Relaxed structures: BaLaBi

One point defect at a time was put into BaLaBi: La-on-Ba antisite; La vacancy; La interstitial. The perfect cell has 30 atoms. Its lattice was held, and the atoms relaxed.

BaLaBi (I4/mmm), relaxed in r2SCAN:
{"group": "I4/mmm", "cell": {"a": 5.065, "c": 18.832}, "sites": [["Ba", "4e", 0, 0, 0.1768], ["Bi", "4e", 0, 0, 0.3726], ["La", "4c", 0, 0.5, 0]]}

BaLaBi (I4/mmm), relaxed in PBEsol:
{"group": "I4/mmm", "cell": {"a": 4.948, "c": 18.68}, "sites": [["Ba", "4e", 0, 0, 0.178], ["Bi", "4e", 0, 0, 0.373], ["La", "4c", 0, 0.5, 0]]}

A neutral La-on-Ba antisite in BaLaBi (I4/mmm), 30-atom cell, relaxed in r2SCAN:
{"group": "I4", "cell": {"a": 11.325, "c": 18.832}, "sites": [["Ba", "2a", 0, 0, 0.3774], ["Ba", "8c", 0.0992, 0.7029, 0.8774], ["Ba", "8c", 0.1007, 0.6988, 0.5224], ["Bi", "2a", 0, 0, 0.5726], ["Bi", "2a", 0, 0, 0.8319], ["Bi", "8c", 0.098, 0.7069, 0.0709], ["Bi", "8c", 0.0991, 0.6993, 0.3267], ["La", "2a", 0, 0, 0.0366], ["La", "4b", 0, 0.5, 0.1977], ["La", "8c", 0.099, 0.1981, 0.1991], ["La", "8c", 0.1008, 0.1998, 0.6999]]}

A neutral La-on-Ba antisite in BaLaBi (I4/mmm), 30-atom cell, relaxed in PBEsol:
{"group": "I4", "cell": {"a": 11.065, "c": 18.68}, "sites": [["Ba", "2a", 0, 0, 0.3781], ["Ba", "8c", 0.0994, 0.7025, 0.8786], ["Ba", "8c", 0.1003, 0.6988, 0.5213], ["Bi", "2a", 0, 0, 0.5723], ["Bi", "2a", 0, 0, 0.8317], ["Bi", "8c", 0.0979, 0.7078, 0.0714], ["Bi", "8c", 0.0993, 0.6987, 0.3263], ["La", "2a", 0, 0, 0.0348], ["La", "4b", 0, 0.5, 0.1972], ["La", "8c", 0.0994, 0.1986, 0.1997], ["La", "8c", 0.1006, 0.1992, 0.6999]]}

A neutral La vacancy in BaLaBi (I4/mmm), 30-atom cell, relaxed in r2SCAN:
{"group": "C2/m", "cell": {"a": 16.016, "b": 18.832, "c": 11.325, "beta": 135.0}, "sites": [["Ba", "4h", 0, 0.3208, 0.5], ["Ba", "8j", 0.096, 0.1783, 0.289], ["Ba", "8j", 0.2, 0.3291, 0.0977], ["Bi", "4h", 0, 0.1237, 0.5], ["Bi", "8j", 0.104, 0.376, 0.3097], ["Bi", "8j", 0.205, 0.133, 0.1018], ["La", "2b", 0, 0.5, 0], ["La", "4i", 0.0814, 0, 0.8068], ["La", "4i", 0.0877, 0.5, 0.7601], ["La", "4i", 0.1995, 0, 0.6022], ["La", "4i", 0.2428, 0.5, 0.6463]]}

A neutral La vacancy in BaLaBi (I4/mmm), 30-atom cell, relaxed in PBEsol:
{"group": "C2/m", "cell": {"a": 15.648, "b": 18.68, "c": 11.065, "beta": 135.0}, "sites": [["Ba", "4h", 0, 0.3191, 0.5], ["Ba", "8j", 0.0961, 0.1793, 0.2906], ["Ba", "8j", 0.1986, 0.3278, 0.0972], ["Bi", "4h", 0, 0.1225, 0.5], ["Bi", "8j", 0.1042, 0.3772, 0.3115], ["Bi", "8j", 0.2049, 0.1331, 0.1022], ["La", "2b", 0, 0.5, 0], ["La", "4i", 0.0812, 0, 0.8102], ["La", "4i", 0.0912, 0.5, 0.7619], ["La", "4i", 0.2008, 0, 0.6065], ["La", "4i", 0.2465, 0.5, 0.6505]]}

A neutral La interstitial in BaLaBi (I4/mmm), 30-atom cell, relaxed in r2SCAN:
{"group": "I-4", "cell": {"a": 11.325, "c": 18.832}, "sites": [["Ba", "4e", 0, 0, 0.1785], ["Ba", "8g", 0.102, 0.7033, 0.3227], ["Ba", "8g", 0.1123, 0.7164, 0.6674], ["Bi", "4e", 0, 0, 0.3747], ["Bi", "8g", 0.0925, 0.6955, 0.1262], ["Bi", "8g", 0.0971, 0.6997, 0.8702], ["La", "2d", 0, 0.5, 0.75], ["La", "4f", 0, 0.5, 0.5065], ["La", "8g", 0.0973, 0.2032, 0.5002], ["La", "8g", 0.1084, 0.1933, 0.0037]]}

A neutral La interstitial in BaLaBi (I4/mmm), 30-atom cell, relaxed in PBEsol:
{"group": "I-4", "cell": {"a": 11.065, "c": 18.68}, "sites": [["Ba", "4e", 0, 0, 0.1798], ["Ba", "8g", 0.1014, 0.7041, 0.3211], ["Ba", "8g", 0.1134, 0.7172, 0.6673], ["Bi", "4e", 0, 0, 0.3753], ["Bi", "8g", 0.0911, 0.695, 0.1257], ["Bi", "8g", 0.0974, 0.6995, 0.8697], ["La", "2d", 0, 0.5, 0.75], ["La", "4f", 0, 0.5, 0.5068], ["La", "8g", 0.097, 0.2035, 0.4996], ["La", "8g", 0.1085, 0.1942, 0.0036]]}
